Relaxed structures from a DFT study of Ni(acac)2 adsorbed on Al/Ni-terminated NiAl(110) precovered with 12.2 Al per nm²

They can include metastable forms and reference structures, such as a clean host or a free molecule. Learned potentials proposed many of the starting structures, and made any amorphous part.

A slab (Al76C10H14Ni57O4), relaxed in rev-vdW-DF2 with the first 56 atoms held:
161
Lattice="14.112 0 0 -4.704 11.6418 0 0 0 25" pbc="T T F"
Ni 0 0 6
Ni 7.056 0 6
Al 4.704 0.832 6
Al 11.76 0.832 6
Ni 2.352 1.663 6
Ni 9.408 1.663 6
Al 0 2.495 6
Al 7.056 2.495 6
Ni 4.704 3.326 6
Ni 11.76 3.326 6
Al 2.352 4.158 6
Al 9.408 4.158 6
Ni 0 4.989 6
Ni 7.056 4.989 6
Al -2.352 5.821 6
Al 4.704 5.821 6
Ni 2.352 6.652 6
Ni 9.408 6.652 6
Al 0 7.484 6
Al 7.056 7.484 6
Ni -2.352 8.316 6
Ni 4.704 8.316 6
Al 2.352 9.147 6
Al 9.408 9.147 6
Ni 0 9.979 6
Ni 7.056 9.979 6
Al -2.352 10.81 6
Al 4.704 10.81 6
Ni 3.528 0 8.037
Ni 10.584 0 8.037
Al 1.176 0.832 8.037
Al 8.232 0.832 8.037
Ni 5.88 1.663 8.037
Ni 12.936 1.663 8.037
Al 3.528 2.495 8.037
Al 10.584 2.495 8.037
Ni 1.176 3.326 8.037
Ni 8.232 3.326 8.037
Al -1.176 4.158 8.037
Al 5.88 4.158 8.037
Ni 3.528 4.989 8.037
Ni 10.584 4.989 8.037
Al 1.176 5.821 8.037
Al 8.232 5.821 8.037
Ni -1.176 6.652 8.037
Ni 5.88 6.652 8.037
Al 3.528 7.484 8.037
Al 10.584 7.484 8.037
Ni 1.176 8.316 8.037
Ni 8.232 8.316 8.037
Al -1.176 9.147 8.037
Al 5.88 9.147 8.037
Ni -3.528 9.979 8.037
Ni 3.528 9.979 8.037
Al 1.176 10.81 8.037
Al 8.232 10.81 8.037
Ni 7.048 0.017 10.049
Ni 14.084 -0.001 10.043
Ni 9.391 1.7 10.022
Ni 11.75 3.338 10.012
Ni -0.006 4.985 10.004
Ni -2.36 8.309 10.035
Al 9.403 9.144 10.015
Ni 0.011 9.997 10.046
Al -2.367 10.81 10.028
Al 11.745 0.831 10.118
Al 4.703 0.852 10.064
Ni 2.351 1.667 10.058
Al -0.008 2.484 10.103
Al 7.04 2.523 10.102
Ni 4.7 3.351 10.105
Al 2.341 4.145 10.081
Al 9.391 4.171 10.102
Ni 7.052 5 10.088
Al -2.343 5.837 10.085
Al 4.717 5.835 10.107
Ni 9.403 6.632 10.088
Ni 2.379 6.654 10.052
Al 0.002 7.491 10.092
Al 7.037 7.475 10.08
Ni 4.697 8.336 10.093
Al 2.347 9.148 10.095
Ni 7.042 9.97 10.062
Al 4.725 10.838 10.083
Al 8.247 0.869 12.016
Al 10.585 2.494 12
Al -1.16 4.157 11.991
Al 1.149 5.824 11.994
Ni 8.283 8.341 12.005
Al -1.183 9.165 12.03
Ni -3.566 9.954 12.028
Ni -1.224 11.615 12.02
Al 1.146 0.833 12.053
Al 3.513 2.513 12.141
Ni 3.494 4.973 12.125
Al 3.521 7.496 12.13
Al 10.601 7.468 12.087
Ni 3.544 10.042 12.071
Al 1.191 10.825 12.123
Al 8.202 10.818 12.073
Ni 5.814 1.65 12.163
Ni 1.188 3.301 12.237
Ni 8.2 3.35 12.245
Al 5.858 4.152 12.164
Ni 10.63 5.004 12.158
Al 8.286 5.844 12.169
Ni 5.922 6.69 12.231
Ni 1.133 8.347 12.197
Al 5.85 9.148 12.168
Ni 12.932 1.655 12.286
Ni -1.187 6.716 12.269
Ni 5.869 11.615 12.338
Ni 7.178 4.941 14.03
Al 4.587 0.81 14.139
Al 4.576 5.835 14.125
Al 2.625 9.096 14.143
Al 9.422 9.137 14.112
Al -2.449 10.815 14.078
Al 7.145 2.128 14.168
Al 9.668 3.855 14.169
Al 2.095 4.662 14.22
Al -1.995 5.363 14.233
Al 7.175 7.616 14.164
Al -0.401 3.119 14.327
Al 0.556 6.982 14.311
Al 4.152 11.324 14.313
Al 11.24 1.51 14.357
Al 13.796 0.398 14.46
Al 2.082 1.938 14.549
Al -2.012 8.022 14.454
Al 0.07 9.751 14.542
Al 6.823 10.402 14.525
Al 9.889 6.627 15.293
O 6.766 3.414 15.408
O 6.925 6.396 15.501
O 9.479 4.77 15.907
C 5.537 6.115 15.947
H 5.07 8.239 16.184
C 5.981 3.643 16.502
H 8.793 2.327 16.723
C 5.448 4.863 16.746
H 5.265 1.645 16.821
C 5.046 7.302 16.763
O 9.589 7.261 16.975
H 4.007 7.138 17.089
H 10.461 2.571 17.225
C 9.327 4.363 17.169
C 5.762 2.455 17.386
C 9.424 2.903 17.419
H 4.812 4.925 17.634
H 5.68 7.435 17.661
H 6.715 2.043 17.754
C 9.241 6.669 18.074
H 5.132 2.716 18.245
C 9.157 5.276 18.203
H 9.159 2.659 18.455
H 8.054 8.193 18.952
H 8.954 4.868 19.192
C 8.931 7.58 19.218
H 9.767 8.277 19.378
H 8.72 7.032 20.143

A slab (Al76C10H14Ni57O4, net moment 1.1 μB), relaxed in rev-vdW-DF2 with the first 56 atoms held:
161
Lattice="14.112 0 0 -4.704 11.6418 0 0 0 25" pbc="T T F"
Ni 0 0 6
Ni 7.056 0 6
Al 4.704 0.832 6
Al 11.76 0.832 6
Ni 2.352 1.663 6
Ni 9.408 1.663 6
Al 0 2.495 6
Al 7.056 2.495 6
Ni 4.704 3.326 6
Ni 11.76 3.326 6
Al 2.352 4.158 6
Al 9.408 4.158 6
Ni 0 4.989 6
Ni 7.056 4.989 6
Al -2.352 5.821 6
Al 4.704 5.821 6
Ni 2.352 6.652 6
Ni 9.408 6.652 6
Al 0 7.484 6
Al 7.056 7.484 6
Ni -2.352 8.316 6
Ni 4.704 8.316 6
Al 2.352 9.147 6
Al 9.408 9.147 6
Ni 0 9.979 6
Ni 7.056 9.979 6
Al -2.352 10.81 6
Al 4.704 10.81 6
Ni 3.528 0 8.037
Ni 10.584 0 8.037
Al 1.176 0.832 8.037
Al 8.232 0.832 8.037
Ni 5.88 1.663 8.037
Ni 12.936 1.663 8.037
Al 3.528 2.495 8.037
Al 10.584 2.495 8.037
Ni 1.176 3.326 8.037
Ni 8.232 3.326 8.037
Al -1.176 4.158 8.037
Al 5.88 4.158 8.037
Ni 3.528 4.989 8.037
Ni 10.584 4.989 8.037
Al 1.176 5.821 8.037
Al 8.232 5.821 8.037
Ni -1.176 6.652 8.037
Ni 5.88 6.652 8.037
Al 3.528 7.484 8.037
Al 10.584 7.484 8.037
Ni 1.176 8.316 8.037
Ni 8.232 8.316 8.037
Al -1.176 9.147 8.037
Al 5.88 9.147 8.037
Ni -3.528 9.979 8.037
Ni 3.528 9.979 8.037
Al 1.176 10.81 8.037
Al 8.232 10.81 8.037
Ni -0.034 4.968 10.033
Al 4.716 5.815 10.043
Ni 2.323 6.623 10.009
Ni 9.431 6.629 9.992
Ni -2.366 8.324 10.021
Ni 4.727 8.338 10.038
Ni 7.029 10.021 10.027
Al -2.338 10.824 10.016
Al 4.724 0.84 10.06
Al 11.751 0.842 10.143
Ni 2.362 1.677 10.054
Ni 9.413 1.709 10.093
Al -0.006 2.481 10.115
Al 7.049 2.483 10.093
Ni 4.713 3.329 10.08
Ni 11.764 3.315 10.058
Al 2.344 4.135 10.071
Al 9.44 4.175 10.105
Ni 7.082 4.975 10.083
Al 11.756 5.818 10.129
Al -0.015 7.472 10.106
Al 7.086 7.507 10.095
Al 2.339 9.126 10.088
Al 9.366 9.139 10.094
Ni 0.02 9.977 10.056
Al 4.704 10.837 10.085
Ni 2.35 11.622 10.085
Ni 9.391 11.632 10.055
Al 1.219 0.856 12.045
Al 1.17 5.79 12.016
Al 8.231 5.87 12.046
Al 3.508 7.443 11.958
Al 10.561 7.555 11.996
Al -1.164 9.133 12.04
Ni -3.457 10.066 12.01
Ni -1.156 11.634 12.019
Al 8.235 0.811 12.095
Al 10.597 2.515 12.133
Ni 8.229 3.372 12.142
Al -1.184 4.163 12.094
Al 5.851 4.182 12.132
Ni 3.543 4.952 12.059
Ni 5.88 6.629 12.071
Al 5.879 9.086 12.073
Ni 3.539 9.958 12.106
Al 8.229 10.773 12.066
Ni 5.827 1.564 12.218
Al 3.577 2.505 12.152
Ni 1.218 3.291 12.215
Al 1.216 10.764 12.175
Ni 12.988 1.657 12.33
Ni -1.206 6.658 12.251
Ni 1.136 8.291 12.253
Ni 5.81 11.578 12.301
Ni 10.627 5.081 12.426
Ni 8.168 8.312 12.645
Al 7.044 2.495 13.961
Al 9.249 4.136 14.127
Al 4.369 6.185 14.136
Al -2.143 10.781 14.112
Al 11.572 0.909 14.184
Al 2.269 4.555 14.205
Al 2.8 8.544 14.2
Al 9.751 9.346 14.177
Al 4.513 10.657 14.217
Al 4.84 0.681 14.33
Al -0.208 3.077 14.345
Al 9.535 6.753 14.335
Al 6.851 7.018 14.331
Al 0.026 0.341 14.444
Al 0.388 6.626 14.403
Al -2.001 7.889 14.411
Al 2.25 1.873 14.532
Al 0.277 9.451 14.504
Al 7.095 9.802 14.499
Al 12.009 5.09 14.579
O 3.865 11.639 15.612
Ni 8.998 1.946 15.71
O 6.968 2.258 15.704
O 10.963 1.468 15.787
O 9.635 3.843 15.847
C 5.92 1.305 16.115
C 10.898 4.38 16.35
H 4.55 2.947 16.529
C 3.013 11.205 16.614
C 6.505 0.133 16.802
C 11.726 2.023 16.796
H 9.948 6.279 16.877
H 3.923 9.272 16.908
C 4.986 2.075 17.041
C 11.726 3.357 17.009
H 13.108 0.385 17.051
C 10.563 5.491 17.338
H 4.16 1.432 17.383
C 3.591 10.145 17.497
H 1.198 11.358 17.614
C 12.439 1.028 17.651
H 11.482 5.96 17.722
H 12.375 3.723 17.809
H 5.545 2.433 17.924
H 4.483 10.535 18.018
H 11.71 0.353 18.132
H 9.991 5.076 18.188
H 2.862 9.809 18.245
H 13.032 1.525 18.429

A slab (Al76C10H14Ni57O4), relaxed in rev-vdW-DF2 with the first 56 atoms held:
161
Lattice="14.112 0 0 -4.704 11.6418 0 0 0 25" pbc="T T F"
Ni 0 0 6
Ni 7.056 0 6
Al 4.704 0.832 6
Al 11.76 0.832 6
Ni 2.352 1.663 6
Ni 9.408 1.663 6
Al 0 2.495 6
Al 7.056 2.495 6
Ni 4.704 3.326 6
Ni 11.76 3.326 6
Al 2.352 4.158 6
Al 9.408 4.158 6
Ni 0 4.989 6
Ni 7.056 4.989 6
Al -2.352 5.821 6
Al 4.704 5.821 6
Ni 2.352 6.652 6
Ni 9.408 6.652 6
Al 0 7.484 6
Al 7.056 7.484 6
Ni -2.352 8.316 6
Ni 4.704 8.316 6
Al 2.352 9.147 6
Al 9.408 9.147 6
Ni 0 9.979 6
Ni 7.056 9.979 6
Al -2.352 10.81 6
Al 4.704 10.81 6
Ni 3.528 0 8.037
Ni 10.584 0 8.037
Al 1.176 0.832 8.037
Al 8.232 0.832 8.037
Ni 5.88 1.663 8.037
Ni 12.936 1.663 8.037
Al 3.528 2.495 8.037
Al 10.584 2.495 8.037
Ni 1.176 3.326 8.037
Ni 8.232 3.326 8.037
Al -1.176 4.158 8.037
Al 5.88 4.158 8.037
Ni 3.528 4.989 8.037
Ni 10.584 4.989 8.037
Al 1.176 5.821 8.037
Al 8.232 5.821 8.037
Ni -1.176 6.652 8.037
Ni 5.88 6.652 8.037
Al 3.528 7.484 8.037
Al 10.584 7.484 8.037
Ni 1.176 8.316 8.037
Ni 8.232 8.316 8.037
Al -1.176 9.147 8.037
Al 5.88 9.147 8.037
Ni -3.528 9.979 8.037
Ni 3.528 9.979 8.037
Al 1.176 10.81 8.037
Al 8.232 10.81 8.037
Ni 14.107 0.001 10.03
Ni 2.354 1.662 10.046
Ni 11.775 3.324 9.978
Ni -0.028 4.988 10.009
Ni -2.354 8.293 10.03
Al 9.396 9.15 10.019
Ni 0.009 9.987 10.041
Al -2.359 10.802 10.018
Ni 7.066 0 10.091
Al 4.708 0.833 10.052
Al 11.761 0.841 10.102
Ni 9.395 1.687 10.095
Al -0.003 2.49 10.112
Al 7.056 2.49 10.103
Ni 4.704 3.324 10.079
Al 2.334 4.138 10.067
Al 9.429 4.178 10.116
Ni 7.09 4.985 10.074
Al 4.734 5.822 10.106
Al 11.735 5.82 10.123
Ni 2.393 6.64 10.051
Ni 9.38 6.661 10.06
Al 0.009 7.487 10.085
Al 7.028 7.473 10.11
Ni 4.704 8.322 10.077
Al 2.346 9.13 10.075
Ni 7.028 9.977 10.067
Al 4.719 10.832 10.091
Al 1.161 0.851 12.043
Al 10.634 2.547 12.014
Al -1.194 4.173 12.001
Al 1.148 5.818 11.984
Ni 8.27 8.384 12.035
Al -1.169 9.15 12.04
Ni -3.548 9.978 12.008
Al 8.237 10.851 12.043
Ni -1.223 11.595 12.002
Al 3.508 2.513 12.119
Al 5.893 4.131 12.06
Ni 3.486 4.957 12.09
Al 8.303 5.837 12.123
Al 3.549 7.459 12.143
Al 10.603 7.505 12.059
Ni 3.528 9.967 12.051
Al 1.179 10.786 12.137
Ni 10.62 0.015 12.235
Al 8.241 0.831 12.152
Ni 5.769 1.565 12.172
Ni 8.287 3.312 12.201
Ni -1.169 6.705 12.203
Ni 1.184 8.319 12.205
Al 5.869 9.126 12.176
Ni 12.938 1.689 12.329
Ni 1.184 3.316 12.262
Ni 5.913 6.624 12.35
Ni 10.607 5.097 12.566
Al 6.875 2.458 14.02
Ni 7.202 4.923 13.98
Al 4.507 0.816 14.132
Al 4.682 5.493 14.105
Al 9.478 9.186 14.114
Al -2.463 10.849 14.057
Al 2.072 4.709 14.224
Al 7.14 7.491 14.2
Al 2.537 9.096 14.172
Al 4.535 10.797 14.159
Al -0.387 3.117 14.347
Al 9.58 3.639 14.277
Al -1.785 5.373 14.329
Al 0.557 7.016 14.302
Al 11.221 1.438 14.385
Al 13.841 0.449 14.458
Al -2.002 8.045 14.473
Al 7.05 10.373 14.54
Al 2.09 1.991 14.552
Al 0.033 9.811 14.622
Al 9.878 6.541 14.664
O 5.389 4.502 15.494
O 8.549 4.508 15.521
O 6.982 2.066 15.747
O 6.636 7.392 15.901
C 9.191 5.583 16.351
H 10.975 4.311 16.578
C 5.309 4.368 16.79
C 6.848 2.376 16.997
H 4.484 6.309 17.138
C 7.245 7.166 17.073
C 10.272 4.903 17.187
H 3.325 4.975 17.216
C 8.299 6.329 17.276
C 6.036 3.402 17.493
C 4.354 5.275 17.492
H 7.385 0.444 17.735
H 8.703 1.622 17.704
H 10.862 5.65 17.739
C 7.629 1.501 17.928
H 9.803 4.218 17.92
H 6.825 9.049 17.985
C 6.657 7.979 18.194
H 8.62 6.285 18.323
H 5.567 7.843 18.258
H 5.959 3.458 18.578
H 4.461 5.233 18.582
H 7.449 1.74 18.982
H 7.109 7.732 19.163

A slab (Al76C10H14Ni57O4), relaxed in rev-vdW-DF2 with the first 56 atoms held:
161
Lattice="14.112 0 0 -4.704 11.6418 0 0 0 25" pbc="T T F"
Ni 0 0 6
Ni 7.056 0 6
Al 4.704 0.832 6
Al 11.76 0.832 6
Ni 2.352 1.663 6
Ni 9.408 1.663 6
Al 0 2.495 6
Al 7.056 2.495 6
Ni 4.704 3.326 6
Ni 11.76 3.326 6
Al 2.352 4.158 6
Al 9.408 4.158 6
Ni 0 4.989 6
Ni 7.056 4.989 6
Al -2.352 5.821 6
Al 4.704 5.821 6
Ni 2.352 6.652 6
Ni 9.408 6.652 6
Al 0 7.484 6
Al 7.056 7.484 6
Ni -2.352 8.316 6
Ni 4.704 8.316 6
Al 2.352 9.147 6
Al 9.408 9.147 6
Ni 0 9.979 6
Ni 7.056 9.979 6
Al -2.352 10.81 6
Al 4.704 10.81 6
Ni 3.528 0 8.037
Ni 10.584 0 8.037
Al 1.176 0.832 8.037
Al 8.232 0.832 8.037
Ni 5.88 1.663 8.037
Ni 12.936 1.663 8.037
Al 3.528 2.495 8.037
Al 10.584 2.495 8.037
Ni 1.176 3.326 8.037
Ni 8.232 3.326 8.037
Al -1.176 4.158 8.037
Al 5.88 4.158 8.037
Ni 3.528 4.989 8.037
Ni 10.584 4.989 8.037
Al 1.176 5.821 8.037
Al 8.232 5.821 8.037
Ni -1.176 6.652 8.037
Ni 5.88 6.652 8.037
Al 3.528 7.484 8.037
Al 10.584 7.484 8.037
Ni 1.176 8.316 8.037
Ni 8.232 8.316 8.037
Al -1.176 9.147 8.037
Al 5.88 9.147 8.037
Ni -3.528 9.979 8.037
Ni 3.528 9.979 8.037
Al 1.176 10.81 8.037
Al 8.232 10.81 8.037
Ni 14.089 0.011 10.049
Ni 11.779 3.324 10.048
Ni 0.022 4.995 9.995
Ni 7.071 4.957 10.025
Ni 2.362 6.641 10.037
Ni 9.416 6.656 10.034
Al 9.407 9.153 10.017
Ni 7.057 9.952 10.046
Al -2.357 10.816 10.042
Al 4.722 0.84 10.096
Al 11.743 0.829 10.13
Ni 2.372 1.659 10.052
Ni 9.381 1.657 10.052
Al 0.016 2.499 10.118
Al 7.047 2.476 10.097
Ni 4.697 3.33 10.062
Al 2.349 4.137 10.105
Al 9.407 4.146 10.059
Al -2.325 5.84 10.071
Al 4.722 5.837 10.125
Al -0.01 7.488 10.102
Al 7.012 7.455 10.091
Ni -2.365 8.318 10.05
Ni 4.679 8.333 10.052
Al 2.329 9.13 10.077
Ni 0.001 9.989 10.059
Al 4.728 10.826 10.109
Ni 2.362 11.636 10.086
Al 10.575 2.492 12.019
Al -1.122 4.199 12.01
Al 5.915 4.161 12.033
Ni 10.646 4.957 12.046
Al 1.176 5.819 12.023
Al 8.274 5.878 12.006
Ni 8.276 8.363 11.982
Ni -3.567 9.965 12.028
Ni 3.491 9.963 12.049
Al 1.161 0.862 12.055
Al 3.548 2.511 12.135
Ni 3.538 4.973 12.137
Al 10.578 7.447 12.081
Al 3.522 7.459 12.138
Al 5.891 9.093 12.098
Al -1.197 9.159 12.063
Al 8.201 10.861 12.077
Ni -1.218 11.615 12.063
Al 8.237 0.825 12.152
Ni 8.198 3.359 12.158
Ni 1.141 8.31 12.19
Al 1.165 10.814 12.155
Ni 5.877 1.632 12.274
Ni 12.957 1.723 12.285
Ni -1.195 6.71 12.32
Ni 1.239 3.339 12.406
Ni 10.538 0.005 12.474
Ni 5.821 6.612 12.457
Ni 7.407 5.212 13.984
Al 9.522 4.049 14.097
Al 9.375 9.144 14.071
Al -2.55 10.873 14.091
Al 4.567 0.858 14.21
Al 6.952 2.566 14.204
Al 11.926 5.373 14.247
Al 2.358 9.062 14.172
Al 4.579 10.337 14.153
Al 2.191 4.823 14.341
Al 4.833 5.206 14.267
Al 0.402 6.96 14.332
Al 6.955 7.608 14.341
Al -0.422 3.297 14.421
Al 13.753 0.618 14.475
Al 11.008 1.447 14.47
Al 2.07 2.016 14.541
Al -2.178 8.049 14.475
Al -0.095 9.819 14.636
Al 7.081 10.503 14.578
Al 9.413 6.51 15.048
O 9.718 2.603 15.284
O 5.985 3.861 15.319
C 8.269 2.275 15.779
H 8.69 0.124 15.868
O 6.388 7.687 16.102
C 8.354 0.956 16.518
C 6.634 3.979 16.549
C 7.796 3.312 16.744
O 9.128 6.81 16.817
H 7.362 0.67 16.897
H 5.545 5.728 17.133
H 4.904 9.598 17.23
C 6.52 8.221 17.269
H 9.059 1.016 17.369
C 5.896 4.779 17.563
H 8.302 3.425 17.711
C 8.966 7.744 17.696
H 4.466 7.995 17.813
H -3.193 8.562 17.783
H 5.005 4.222 17.897
C 5.256 8.761 17.862
C 7.737 8.365 17.959
H 6.532 4.99 18.433
C 10.187 8.116 18.481
H 7.704 8.996 18.847
H 10.659 7.211 18.893
H 5.38 9.105 18.896
H 9.978 8.833 19.283

A slab (Al76C10H14Ni57O4), relaxed in rev-vdW-DF2 with the first 56 atoms held:
161
Lattice="14.112 0 0 -4.704 11.6418 0 0 0 25" pbc="T T F"
Ni 0 0 6
Ni 7.056 0 6
Al 4.704 0.832 6
Al 11.76 0.832 6
Ni 2.352 1.663 6
Ni 9.408 1.663 6
Al 0 2.495 6
Al 7.056 2.495 6
Ni 4.704 3.326 6
Ni 11.76 3.326 6
Al 2.352 4.158 6
Al 9.408 4.158 6
Ni 0 4.989 6
Ni 7.056 4.989 6
Al -2.352 5.821 6
Al 4.704 5.821 6
Ni 2.352 6.652 6
Ni 9.408 6.652 6
Al 0 7.484 6
Al 7.056 7.484 6
Ni -2.352 8.316 6
Ni 4.704 8.316 6
Al 2.352 9.147 6
Al 9.408 9.147 6
Ni 0 9.979 6
Ni 7.056 9.979 6
Al -2.352 10.81 6
Al 4.704 10.81 6
Ni 3.528 0 8.037
Ni 10.584 0 8.037
Al 1.176 0.832 8.037
Al 8.232 0.832 8.037
Ni 5.88 1.663 8.037
Ni 12.936 1.663 8.037
Al 3.528 2.495 8.037
Al 10.584 2.495 8.037
Ni 1.176 3.326 8.037
Ni 8.232 3.326 8.037
Al -1.176 4.158 8.037
Al 5.88 4.158 8.037
Ni 3.528 4.989 8.037
Ni 10.584 4.989 8.037
Al 1.176 5.821 8.037
Al 8.232 5.821 8.037
Ni -1.176 6.652 8.037
Ni 5.88 6.652 8.037
Al 3.528 7.484 8.037
Al 10.584 7.484 8.037
Ni 1.176 8.316 8.037
Ni 8.232 8.316 8.037
Al -1.176 9.147 8.037
Al 5.88 9.147 8.037
Ni -3.528 9.979 8.037
Ni 3.528 9.979 8.037
Al 1.176 10.81 8.037
Al 8.232 10.81 8.037
Ni 9.405 1.715 10.017
Ni 11.795 3.308 9.996
Ni -0.058 4.983 10.018
Ni 2.345 6.61 10.008
Ni 7.046 9.982 10.047
Al -2.335 10.82 10.045
Ni 7.058 0.001 10.062
Al 4.707 0.838 10.052
Al 11.765 0.818 10.12
Ni 2.348 1.669 10.055
Al 0.007 2.486 10.136
Al 7.045 2.502 10.067
Ni 4.72 3.36 10.074
Al 2.329 4.136 10.091
Al 9.428 4.186 10.12
Ni 7.065 4.964 10.115
Al 4.727 5.819 10.083
Al 11.731 5.818 10.134
Ni 9.39 6.644 10.079
Al -0.011 7.49 10.096
Al 7.058 7.467 10.092
Ni -2.348 8.316 10.053
Ni 4.733 8.325 10.061
Al 2.35 9.138 10.059
Al 9.395 9.133 10.065
Ni 0.032 9.973 10.06
Al 4.731 10.829 10.076
Ni 9.404 11.631 10.051
Al 8.293 0.817 12.019
Al 10.61 2.483 11.978
Al -1.204 4.145 12.048
Al 1.135 5.831 11.965
Al 3.462 7.492 11.964
Ni -3.507 10.009 12.038
Ni 3.484 0.097 12.083
Al 1.147 0.847 12.072
Ni 5.88 1.631 12.103
Al 3.573 2.547 12.066
Ni 8.201 3.268 12.128
Ni 3.519 5.028 12.1
Al 10.603 7.505 12.072
Al 5.859 9.121 12.108
Al -1.164 9.188 12.062
Ni 3.561 9.959 12.056
Al 1.246 10.81 12.108
Al 8.232 10.775 12.065
Al 8.208 5.763 12.165
Ni 5.887 6.641 12.208
Ni 8.255 8.248 12.161
Ni 1.145 8.389 12.206
Ni 12.934 1.629 12.339
Al 5.878 4.152 12.289
Ni -1.199 6.679 12.253
Ni 5.918 11.554 12.312
Ni 1.282 3.282 12.404
Ni 10.507 5.091 12.566
Al 4.781 0.518 14.125
Al 4.406 6.306 14.108
Al 9.471 9.191 14.108
Al -2.349 10.785 14.136
Al 7.26 1.989 14.197
H 4.12 3.163 14.243
Al 9.611 3.583 14.163
Al 1.99 4.775 14.195
Al 6.974 7.5 14.208
Al 2.923 8.745 14.236
Al 4.171 11.162 14.243
Al 11.242 1.387 14.339
Al 0.515 6.969 14.273
Al -0.337 2.998 14.356
Al -1.794 5.274 14.412
Al 13.825 0.302 14.488
Al -1.979 8.001 14.484
Al 0.29 9.578 14.517
Al 6.853 10.255 14.521
Al 2.164 1.861 14.626
Al 9.958 6.482 14.676
O 5.786 1.57 15.289
C 3.846 3.035 15.321
O 7.959 3.417 15.378
O 7.315 6.142 15.413
Ni 6.218 4.367 15.483
O 4.566 5.29 15.607
C 3.337 4.402 15.702
C 5.186 2.741 15.937
C 8.547 6.204 16.207
C 8.608 3.664 16.631
H 8.285 8.319 16.702
H 9.777 1.884 16.878
C 8.873 4.955 16.932
C 2.712 4.625 17.068
H 2.321 5.652 17.143
H 1.864 3.936 17.213
C 8.457 7.356 17.206
C 5.264 2.524 17.435
C 9.004 2.462 17.415
H 8.158 1.777 17.573
H 4.512 1.77 17.736
H 6.25 2.144 17.723
H 9.391 7.444 17.783
H 3.422 4.48 17.897
H 9.447 5.103 17.851
H 7.62 7.185 17.908
H 5.074 3.446 17.997
H 9.405 2.762 18.392
